Relaxed structures from a DFT study of these cases:
- bulk tetragonal (P42/nmc) HfO2; clamped to the polar phase's lattice in its (100) plane, pseudocubic indices, fourfold axis in the plane along the polar phase's long axis
- bulk bcc Mo; stress-free
- a shorted capacitor of tetragonal (P42/nmc) HfO2 (100) between Mo(110) electrodes; 8 cation planes thick, clamped to the polar phase's lattice, pseudocubic indices, fourfold axis in the plane along the polar phase's long axis, bcc Mo strained to fit the film, abrupt single-domain model

They can include metastable forms, forms that only their symmetry keeps from distorting, and reference structures, such as a clean host or a free molecule. Many lattices were held, and may come from another functional. Learned potentials proposed many of the starting structures, and made any amorphous part.

A periodic stack of film and electrode (48 Hf, 55 Mo and 96 O atoms), relaxed in r2SCAN+rVV10 with its third lattice vector free:
199
Lattice="5.2214 0 0 0 15.0354 0 -1.2082 4.2937 31.5747" pbc="T T T"
Hf 0.242 4.833 0.035
Hf 2.828 2.582 0.112
O 3.597 11.13 0.889
O 1.263 1.292 1.009
O 4.025 6.187 1.005
O 1.414 6.3 1.017
O 1.486 8.839 0.998
O 1.014 11.366 1.061
O 4.113 8.677 1.266
O 4.024 13.646 1.267
O 1.417 13.855 1.349
O 3.858 1.153 1.375
O 4.246 3.674 1.368
O 1.63 3.807 1.427
Hf 0.184 7.423 2.301
Hf 2.848 5.146 2.391
Hf 2.594 10.048 2.38
Hf 0.165 2.336 2.457
Hf 0.039 12.547 2.485
Hf 2.644 15.008 2.483
O 4.145 11.227 3.521
O 1.627 6.289 3.574
O 4.271 6.325 3.614
O 0.937 8.82 3.562
O 1.559 11.33 3.611
O 1.572 1.213 3.68
O 4.168 1.361 3.85
O 3.494 8.86 3.774
O 3.59 13.805 3.81
O 0.831 3.593 3.908
O 3.428 3.96 3.905
O 0.943 13.762 3.854
Hf -0.144 9.978 4.901
Hf 2.5 2.542 5.011
Hf -0.135 4.951 5.004
Hf 2.528 7.538 4.959
Hf 2.452 12.559 5.019
Hf -0.141 15.03 5.067
O 1.442 8.81 6.12
O 3.516 11.216 6.128
O 3.546 6.236 6.19
O 0.949 6.29 6.173
O 4.069 8.734 6.205
O 0.884 11.309 6.154
O 3.53 1.249 6.322
O 0.937 1.256 6.268
O 4.061 3.746 6.307
O 1.444 3.756 6.32
O 1.442 13.775 6.332
O 4.037 13.766 6.3
Hf -0.113 2.495 7.536
Hf 2.513 5.006 7.499
Hf -0.113 7.497 7.46
Hf 2.489 10 7.452
Hf -0.092 12.516 7.516
Hf 2.507 15.025 7.56
O 0.906 8.804 8.637
O 4.084 6.247 8.747
O 3.512 8.728 8.692
O 4.061 11.235 8.702
O 1.467 11.28 8.713
O 1.462 1.22 8.837
O 4.083 1.254 8.844
O 0.925 3.737 8.795
O 3.525 3.746 8.766
O 1.455 6.258 8.755
O 0.911 13.753 8.827
O 3.532 13.765 8.799
Hf 2.528 2.497 10.044
Hf -0.095 5.009 10.021
Hf 2.537 7.488 10.001
Hf -0.099 10.011 9.987
Hf 2.493 12.495 10.03
Hf -0.086 15.033 10.077
O 1.454 8.764 11.138
O 4.04 3.764 11.229
O 4.065 8.736 11.192
O 1.425 3.71 11.266
O 0.933 6.212 11.337
O 3.53 6.26 11.322
O 0.916 11.249 11.275
O 3.539 11.247 11.259
O 1.461 13.722 11.34
O 4.074 13.774 11.284
O 0.943 16.212 11.419
O 3.551 16.306 11.378
Hf -0.146 2.566 12.525
Hf 2.46 4.945 12.548
Hf -0.167 7.508 12.516
Hf 2.482 9.941 12.491
Hf 2.525 14.973 12.548
Hf -0.101 12.539 12.563
O 3.422 3.538 13.63
O 3.451 8.58 13.648
O 0.83 8.899 13.565
O 0.835 3.887 13.682
O 3.556 13.659 13.708
O 4.153 11.187 13.795
O 1.574 11.271 13.828
O 4.24 6.163 13.903
O 1.634 6.293 13.926
O 0.967 13.737 13.895
O 1.721 16.202 14.002
O 4.345 16.241 13.952
Hf 0.144 10.088 15.036
Hf 2.672 12.472 15.062
Hf 2.897 2.366 15.171
Hf 0.28 5.12 15.18
Hf 2.87 7.368 15.168
Hf 0.26 15.124 15.207
O 1.625 8.694 16.116
O 1.665 3.683 16.187
O 4.276 3.793 16.172
O 4.245 8.806 16.175
O 4.203 13.808 16.232
O 3.839 11.318 16.311
O 1.252 11.155 16.428
O 1.466 6.212 16.533
O 4.077 6.274 16.499
O 1.58 13.65 16.486
O 1.459 16.225 16.545
O 4.087 16.303 16.518
Hf 2.851 4.868 17.515
Hf 0.218 7.663 17.507
Hf 2.795 9.885 17.531
Hf 0.032 12.457 17.475
Hf 2.848 14.951 17.51
Hf 0.233 2.605 17.588
O 3.575 3.167 18.45
O 3.664 8.2 18.499
O 1.106 9.201 18.544
O 1.061 4.262 18.573
O 4.328 10.842 18.751
O 3.816 13.478 18.763
Mo 0.944 10.791 20.047
Mo 3.979 6.698 20.118
Mo 3.081 12.023 20.102
Mo 2.369 17.427 20.091
Mo -0.611 4.023 20.154
Mo 1.688 5.435 20.228
Mo 0.361 13.613 20.16
Mo 2.846 14.821 20.216
Mo 0.094 16.219 20.216
Mo 1.206 7.955 20.334
Mo 3.686 9.404 20.317
Mo 0.815 3.262 22.308
Mo 3.156 4.614 22.305
Mo -0.618 11.468 22.343
Mo 3.674 16.929 22.298
Mo 0.307 5.98 22.39
Mo 2.701 7.367 22.396
Mo -0.167 8.738 22.358
Mo 2.208 10.105 22.358
Mo 1.754 12.811 22.357
Mo 4.14 14.159 22.376
Mo 1.286 15.546 22.358
Mo -0.589 3.925 24.509
Mo 1.765 5.3 24.546
Mo 3.162 12.136 24.548
Mo 0.337 13.491 24.524
Mo 2.721 14.855 24.541
Mo -0.12 16.22 24.517
Mo 2.255 17.59 24.492
Mo 4.12 6.665 24.557
Mo 1.275 8.044 24.588
Mo 3.636 9.408 24.597
Mo 0.774 10.769 24.556
Mo 3.207 4.617 26.73
Mo 2.189 10.118 26.746
Mo -0.626 11.487 26.731
Mo 1.731 12.822 26.742
Mo 1.264 15.504 26.708
Mo 3.7 16.891 26.684
Mo 0.85 18.257 26.673
Mo 0.38 6.006 26.766
Mo 2.701 7.343 26.83
Mo -0.209 8.709 26.766
Mo 4.115 14.175 26.758
Mo 2.24 17.5 28.717
Mo -0.449 18.932 28.718
Mo 1.14 8.182 28.916
Mo 3.438 9.581 28.873
Mo 0.585 10.816 28.909
Mo 2.713 14.94 28.877
Mo 1.941 5.122 28.955
Mo -0.956 6.518 28.961
Mo 3.123 12.141 28.976
Mo 0.351 13.468 29.004
Mo -0.25 16.182 28.971
O 2.193 13.548 30.404
O 2.554 8.516 30.541
O -0.43 17.696 30.523
O 3.078 5.918 30.599
O -0.033 7.541 30.605
O 2.101 18.587 30.575
Hf 1.553 11.845 31.509
Hf 3.903 19.254 31.547
Hf 3.943 14.273 31.553
Hf 1.289 16.949 31.563
